Relaxed surfaces of NiW2O7 (P2/c)

Miller indices refer to the conventional cell with roughly a = 4.6 Å, b = 19.8 Å, c = 4.9 Å, beta = 89.9°. A slab's termination, or an adsorbate's site, needn't be the most stable one. Unless it was free, the lattice is the bulk crystal's, which may come from another functional.

A (010) slab (8 Ni, 56 O and 16 W atoms), relaxed in r2SCAN+rVV10+U:
80
Lattice="4.8864 0 0 0.0001 9.2005 0 0 0 33.0138" pbc="T T F"
O 2.867 1.086 7.361
O 4.462 3.515 7.361
O 2.867 5.686 7.361
O 4.462 8.115 7.361
W 3.665 0 8.393
W 3.665 4.6 8.394
O 0.354 1.115 8.813
O 2.089 3.485 8.813
O 0.354 5.715 8.813
O 2.089 8.086 8.813
W 1.222 2.3 9.845
W 1.222 6.901 9.845
O 2.775 1.261 10.233
O 4.555 3.339 10.233
O 2.775 5.862 10.233
O 4.555 7.939 10.233
O 0.353 1.303 11.473
O 2.09 3.297 11.473
O 0.353 5.904 11.473
O 2.09 7.897 11.473
W 3.665 2.3 11.861
W 3.665 6.9 11.861
Ni 1.222 0 12.786
Ni 1.222 4.6 12.786
O 2.92 1.112 12.987
O 4.409 3.489 12.987
O 2.92 5.712 12.987
O 4.409 8.089 12.987
O 0.469 1.112 14.365
O 1.974 3.488 14.366
O 0.469 5.712 14.366
O 1.974 8.088 14.365
Ni 3.665 0 14.574
Ni 3.665 4.6 14.574
W 1.222 2.3 15.486
W 1.222 6.9 15.486
O 2.78 1.287 15.899
O 4.55 3.313 15.899
O 2.78 5.887 15.899
O 4.55 7.914 15.899
O 0.336 1.287 17.115
O 2.107 3.313 17.115
O 0.336 5.887 17.115
O 2.107 7.914 17.115
W 3.665 2.3 17.528
W 3.665 6.9 17.528
Ni 1.222 0 18.44
Ni 1.222 4.6 18.44
O 2.913 1.112 18.648
O 4.417 3.488 18.648
O 2.913 5.712 18.648
O 4.417 8.088 18.648
O 0.477 1.112 20.027
O 1.966 3.489 20.027
O 0.477 5.712 20.027
O 1.966 8.089 20.027
Ni 3.665 0 20.228
Ni 3.665 4.6 20.228
W 1.222 2.3 21.153
W 1.222 6.9 21.153
O 2.796 1.303 21.541
O 4.534 3.297 21.541
O 2.796 5.904 21.541
O 4.533 7.897 21.541
O 0.331 1.261 22.78
O 2.112 3.339 22.78
O 0.332 5.862 22.78
O 2.112 7.939 22.78
W 3.665 2.3 23.169
W 3.665 6.901 23.169
O 2.797 1.115 24.201
O 4.532 3.485 24.201
O 2.797 5.715 24.201
O 4.532 8.086 24.201
W 1.222 0 24.62
W 1.222 4.6 24.62
O 0.424 1.086 25.653
O 2.019 3.515 25.653
O 0.424 5.686 25.653
O 2.019 8.115 25.653

A (010) slab (16 Ni, 112 O and 32 W atoms), relaxed in r2SCAN+rVV10+U with the first 88 atoms held:
160
Lattice="4.8864 0 0 0.0001 9.2005 0 0 0 53.0178" pbc="T T F"
O 2.779 1.287 15.899
O 4.55 3.313 15.899
O 2.78 5.887 15.899
O 4.55 7.914 15.899
O 0.336 1.287 17.115
O 2.107 3.313 17.115
O 0.336 5.887 17.115
O 2.107 7.914 17.115
W 3.665 2.3 17.528
W 3.665 6.9 17.528
Ni 1.222 0 18.44
Ni 1.222 4.6 18.44
O 2.912 1.112 18.648
O 4.417 3.488 18.648
O 2.913 5.712 18.648
O 4.417 8.088 18.648
O 0.477 1.111 20.027
O 1.966 3.489 20.027
O 0.477 5.712 20.027
O 1.966 8.089 20.027
Ni 3.665 0 20.228
Ni 3.665 4.6 20.228
W 1.222 2.3 21.153
W 1.222 6.9 21.153
O 2.796 1.304 21.54
O 4.533 3.296 21.54
O 2.796 5.904 21.54
O 4.533 7.896 21.54
O 0.332 1.261 22.781
O 2.111 3.339 22.781
O 0.332 5.862 22.781
O 2.111 7.939 22.781
W 3.665 2.3 23.17
W 3.665 6.9 23.17
O 2.799 1.11 24.197
O 4.53 3.49 24.197
O 2.8 5.71 24.197
O 4.53 8.09 24.197
W 1.222 0 24.614
W 1.222 4.6 24.614
O 0.431 1.095 25.644
O 2.012 3.506 25.644
O 0.431 5.695 25.644
O 2.012 8.106 25.644
O 2.874 1.095 27.374
O 4.456 3.506 27.374
O 2.874 5.695 27.374
O 4.456 8.106 27.374
W 3.665 0 28.404
W 3.665 4.6 28.404
O 0.356 1.11 28.82
O 2.087 3.49 28.82
O 0.356 5.71 28.82
O 2.087 8.09 28.82
W 1.222 2.3 29.848
W 1.222 6.9 29.848
O 2.776 1.261 30.237
O 4.554 3.339 30.237
O 2.776 5.862 30.237
O 4.554 7.939 30.237
O 0.353 1.304 31.477
O 2.09 3.296 31.477
O 0.353 5.904 31.477
O 2.09 7.896 31.477
W 3.665 2.3 31.865
W 3.665 6.9 31.865
Ni 1.222 0 32.79
Ni 1.222 4.6 32.79
O 2.921 1.111 32.99
O 4.409 3.489 32.99
O 2.921 5.712 32.99
O 4.409 8.089 32.99
O 0.469 1.112 34.369
O 1.974 3.488 34.369
O 0.469 5.712 34.369
O 1.974 8.088 34.369
Ni 3.665 0 34.578
Ni 3.665 4.6 34.578
W 1.222 2.3 35.49
W 1.222 6.9 35.49
O 2.779 1.287 35.903
O 4.55 3.313 35.903
O 2.78 5.887 35.903
O 4.55 7.914 35.903
O 0.336 1.287 37.119
O 2.107 3.313 37.119
O 0.336 5.887 37.119
O 2.107 7.914 37.119
O 2.867 1.086 7.361
O 4.462 3.515 7.361
O 2.867 5.686 7.361
O 4.462 8.115 7.361
W 3.665 0 8.393
W 3.665 4.6 8.394
O 0.354 1.115 8.813
O 2.089 3.485 8.813
O 0.354 5.715 8.813
O 2.089 8.086 8.813
W 1.222 2.3 9.845
W 1.222 6.901 9.845
O 2.775 1.261 10.233
O 4.555 3.339 10.233
O 2.775 5.862 10.233
O 4.555 7.939 10.233
O 0.353 1.303 11.473
O 2.09 3.297 11.473
O 0.353 5.904 11.473
O 2.09 7.897 11.473
W 3.665 2.3 11.861
W 3.665 6.9 11.861
Ni 1.222 0 12.786
Ni 1.222 4.6 12.786
O 2.92 1.112 12.987
O 4.409 3.489 12.987
O 2.92 5.712 12.987
O 4.409 8.089 12.987
O 0.469 1.112 14.365
O 1.974 3.488 14.366
O 0.469 5.712 14.366
O 1.974 8.088 14.365
Ni 3.665 0 14.574
Ni 3.665 4.6 14.574
W 1.222 2.3 15.486
W 1.222 6.9 15.486
W 3.665 2.3 37.532
W 3.665 6.9 37.532
Ni 1.222 0 38.444
Ni 1.222 4.6 38.444
O 2.912 1.112 38.652
O 4.417 3.488 38.652
O 2.913 5.712 38.652
O 4.417 8.088 38.652
O 0.477 1.112 40.031
O 1.966 3.489 40.031
O 0.477 5.712 40.031
O 1.966 8.089 40.031
Ni 3.665 0 40.232
Ni 3.665 4.6 40.232
W 1.222 2.3 41.157
W 1.222 6.9 41.157
O 2.796 1.303 41.545
O 4.533 3.297 41.545
O 2.796 5.904 41.545
O 4.534 7.897 41.545
O 0.332 1.261 42.784
O 2.112 3.339 42.784
O 0.332 5.862 42.784
O 2.112 7.939 42.784
W 3.665 2.3 43.173
W 3.665 6.9 43.173
O 2.797 1.115 44.205
O 4.532 3.485 44.205
O 2.797 5.715 44.205
O 4.533 8.086 44.205
W 1.222 0 44.624
W 1.222 4.6 44.624
O 0.424 1.085 45.657
O 2.019 3.515 45.657
O 0.424 5.686 45.657
O 2.019 8.115 45.657
